Relaxed surfaces of Ca2O3 (P2/c)

Miller indices refer to the conventional cell with roughly a = 16.4 Å, b = 3.5 Å, c = 6.9 Å, beta = 88.6°. A slab's termination, or an adsorbate's site, needn't be the most stable one. Unless it was free, the lattice is the bulk crystal's, which may come from another functional.

A (100) slab (12 Ca and 18 O atoms), relaxed in r2SCAN+rVV10 with the first 10 atoms held:
30
Lattice="3.4562 0 0 0 6.8607 0 0 0 29.6507" pbc="T T F"
O 1.412 2.519 11.727
O 2.044 5.949 11.727
O 0.01 0.557 13.926
O 3.447 3.988 13.926
Ca 1.737 2.261 13.978
Ca 1.719 5.692 13.978
Ca 0 0.552 16.315
O 1.729 2.267 16.315
Ca 0 3.982 16.315
O 1.727 5.697 16.315
O 0.3 0.148 7.49
O 3.156 3.579 7.49
Ca 1.434 2.106 8.17
Ca 2.022 5.537 8.17
O 3.192 0.595 8.807
O 0.264 4.025 8.807
O 2.043 2.004 10.49
O 1.413 5.434 10.49
Ca 0.291 0.543 11.193
Ca 3.165 3.973 11.193
O 3.443 0.546 18.709
Ca 1.738 2.272 18.654
O 0.013 3.976 18.709
Ca 1.718 5.703 18.654
O 1.473 2.066 20.894
O 1.983 5.497 20.894
Ca 3.187 0.562 21.396
Ca 0.269 3.992 21.396
O 2.048 2.533 22.188
O 1.409 5.964 22.188

A (012) slab (60 Ca and 90 O atoms), relaxed in r2SCAN+rVV10:
150
Lattice="9.7391 0 0 0.2591 16.3304 0 0 0 25.7065" pbc="T T F"
O 9.915 12.755 7.271
O 2.681 15.628 7.433
O 4.949 2.405 7.462
Ca 7.615 13.2 7.689
Ca 0.2 0.033 7.78
O 5.436 13.97 7.825
O 7.701 0.614 7.883
Ca 2.768 3.334 7.872
O 0.512 3.63 7.944
O 4.585 12.764 7.897
O 9.477 2.372 8.036
Ca 2.349 13.247 8.035
O 7.179 15.68 7.98
Ca 7.208 2.9 8.148
Ca 2.531 8.19 8.118
Ca 7.405 8.249 8.106
O 2.507 10.534 8.145
Ca 4.931 10.532 8.103
Ca 9.858 10.535 8.111
O 7.405 10.652 8.079
Ca 4.897 16.288 8.065
O 2.37 0.579 8.226
O 2.612 5.743 8.164
Ca 5.035 5.914 8.207
O 7.41 5.917 8.169
Ca 9.778 5.875 8.169
O 4.966 8.213 8.167
O 9.845 8.206 8.155
O 9.792 13.931 8.194
O 4.996 3.58 8.388
O 7.453 12.846 9.928
O 2.588 2.397 9.99
O 0.287 15.731 9.987
Ca 7.46 0.018 10.132
Ca 5.171 13.382 10.076
Ca 0.284 3.037 10.203
O 2.929 14.079 10.242
O 5.206 0.714 10.283
O 7.791 3.616 10.365
Ca 2.529 10.597 10.443
O 4.956 10.65 10.419
Ca 7.382 10.615 10.447
O 9.811 10.666 10.425
O 2.113 12.851 10.354
O 4.714 15.764 10.397
O 7.001 2.369 10.477
O 0.101 5.842 10.48
O 4.969 5.825 10.504
Ca 2.522 5.871 10.507
Ca 7.396 5.878 10.498
O 2.523 8.226 10.471
Ca 9.824 8.245 10.482
Ca 4.96 8.252 10.494
O 7.392 8.257 10.466
Ca 9.629 13.399 10.539
Ca 2.205 0.073 10.578
Ca 4.77 3.084 10.657
O 9.663 0.671 10.76
O 7.359 14.07 10.756
O 2.483 3.595 10.861
O 4.992 12.91 12.363
O 0.124 2.432 12.506
O 7.558 15.812 12.467
Ca 5.03 0.108 12.617
Ca 2.725 13.435 12.565
Ca 7.594 3.1 12.681
O 0.48 14.128 12.737
O 2.765 0.752 12.793
O 9.817 8.282 12.85
O 2.508 10.7 12.817
Ca 4.944 10.659 12.832
O 7.361 10.686 12.83
Ca 9.813 10.652 12.817
O 9.394 12.903 12.845
O 5.364 3.661 12.861
O 2.511 5.863 12.89
Ca 4.945 5.912 12.89
O 7.398 5.878 12.877
Ca 9.814 5.905 12.875
Ca 2.51 8.282 12.853
O 4.941 8.282 12.857
Ca 7.379 8.282 12.853
O 2.255 15.812 12.913
O 4.539 2.436 12.97
Ca 7.164 13.464 13.026
Ca 9.469 0.126 13.09
Ca 2.294 3.129 13.142
O 7.2 0.752 13.239
O 4.896 14.132 13.2
O 9.766 3.653 13.344
O 2.536 12.968 14.846
O 5.095 15.893 14.947
O 7.399 2.494 14.951
Ca 0.249 13.48 15.05
Ca 2.555 0.161 15.129
Ca 5.13 3.164 15.168
O 2.496 8.338 15.236
Ca 4.934 8.319 15.225
O 7.366 8.307 15.241
Ca 9.799 8.311 15.213
Ca 2.497 10.693 15.199
O 4.918 10.722 15.226
Ca 7.362 10.686 15.208
O 9.789 10.739 15.203
O 7.757 14.195 15.23
O 0.305 0.799 15.31
O 4.947 5.898 15.281
Ca 7.376 5.949 15.259
O 9.802 5.914 15.287
Ca 2.49 5.967 15.264
O 6.967 12.948 15.342
O 2.906 3.713 15.352
O 9.553 15.85 15.424
O 2.09 2.485 15.465
Ca 4.735 13.527 15.503
Ca 7.039 0.216 15.574
Ca 9.587 3.182 15.631
O 4.732 0.833 15.719
O 2.431 14.167 15.716
O 7.305 3.718 15.778
O 9.762 12.984 17.319
O 4.966 2.633 17.513
O 9.792 8.35 17.54
O 7.348 10.647 17.538
Ca 9.723 10.65 17.499
Ca 4.98 10.689 17.538
O 2.407 10.821 17.543
O 2.649 15.985 17.48
Ca 0.122 0.276 17.641
O 7.353 5.912 17.627
O 2.512 6.03 17.562
Ca 4.9 6.029 17.595
Ca 9.827 6.032 17.604
Ca 7.353 8.315 17.6
Ca 2.488 8.374 17.589
O 4.913 8.358 17.552
Ca 7.55 13.663 17.558
O 7.579 0.884 17.726
Ca 2.67 3.316 17.672
O 5.281 14.191 17.671
O 0.434 3.8 17.809
O 4.507 12.933 17.763
Ca 2.251 13.23 17.835
O 7.057 15.95 17.824
Ca 4.56 0.201 17.927
O 9.322 2.594 17.882
Ca 7.143 3.364 18.017
O 9.809 14.158 18.245
O 2.338 0.936 18.274
O 4.843 3.809 18.435

A (100) slab (12 Ca and 18 O atoms), relaxed in r2SCAN+rVV10 with the first 10 atoms held:
30
Lattice="3.4562 0 0 0 6.8607 0 0 0 29.1497" pbc="T T F"
O 2.045 2.007 13.425
O 1.411 5.437 13.425
Ca 0.29 0.545 14.127
Ca 3.166 3.975 14.127
O 1.412 2.519 14.662
O 2.044 5.949 14.662
O 0.01 0.557 16.861
Ca 1.737 2.261 16.913
O 3.447 3.988 16.861
Ca 1.719 5.692 16.913
O 1.423 1.7 7.413
O 2.034 5.13 7.413
Ca 3.163 0.232 8.106
Ca 0.293 3.662 8.106
O 1.99 2.149 8.726
O 1.467 5.58 8.726
O 0.298 0.123 10.456
O 3.159 3.553 10.456
Ca 1.433 2.076 11.083
Ca 2.023 5.507 11.083
O 3.153 0.601 11.733
O 0.304 4.032 11.733
Ca 0.001 0.55 19.246
Ca 3.455 3.98 19.246
O 1.728 2.266 19.266
O 1.728 5.696 19.266
O 0 0.554 21.567
Ca 1.727 2.266 21.591
O 0 3.984 21.567
Ca 1.729 5.696 21.591
